Relaxed crystal structures

CsGaF4 (P4/mmm), relaxed in PBE0:
{"group": "P4/mmm", "cell": {"a": 3.891, "c": 6.565}, "sites": [["Cs", "1a", 0, 0, 0], ["Ga", "1d", 0.5, 0.5, 0.5], ["F", "2e", 0, 0.5, 0.5], ["F", "2h", 0.5, 0.5, 0.2214]]}

CsTaF6 (R-3), relaxed in PBE0:
{"group": "R-3", "cell": {"a": 8.156, "c": 8.451}, "sites": [["Ta", "3a", 0, 0, 0], ["Cs", "3b", 0, 0, 0.5], ["F", "18f", 0.1286, 0.2173, 0.1321]]}

CsBiF6 (R-3), relaxed in PBE0:
{"group": "R-3", "cell": {"a": 8.197, "c": 8.49}, "sites": [["Bi", "3a", 0, 0, 0], ["Cs", "3b", 0, 0, 0.5], ["F", "18f", 0.1525, 0.221, 0.1387]]}

CsSbF6 (R-3m), relaxed in PBE0:
{"group": "R-3m", "cell": {"a": 5.93, "c": 16.463}, "sites": [["Cs", "3a", 0, 0, 0], ["Sb", "3b", 0, 0, 0.5], ["F", "18h", 0.1496, 0.8504, 0.4332]]}

CsBiF6 (R-3), relaxed in PBE0:
{"group": "R-3", "cell": {"a": 6.983, "c": 17.583}, "sites": [["Bi", "3a", 0, 0, 0], ["Cs", "3b", 0, 0, 0.5], ["F", "18f", 0.1629, 0.2664, 0.0655]]}

CsSbF6 (R-3), relaxed in PBE0:
{"group": "R-3", "cell": {"a": 6.929, "c": 16.942}, "sites": [["Sb", "3a", 0, 0, 0], ["Cs", "3b", 0, 0, 0.5], ["F", "18f", 0.1565, 0.2551, 0.0644]]}

CsF3 (R-3m), relaxed in PBE0:
{"group": "R-3m", "cell": {"a": 5.484, "c": 9.43}, "sites": [["Cs", "3a", 0, 0, 0], ["F", "3b", 0, 0, 0.5], ["F", "6c", 0, 0, 0.3209]]}

CsAsF6 (R-3), relaxed in PBE0:
{"group": "R-3", "cell": {"a": 7.969, "c": 8.107}, "sites": [["As", "3a", 0, 0, 0], ["Cs", "3b", 0, 0, 0.5], ["F", "18f", 0.1225, 0.203, 0.1245]]}
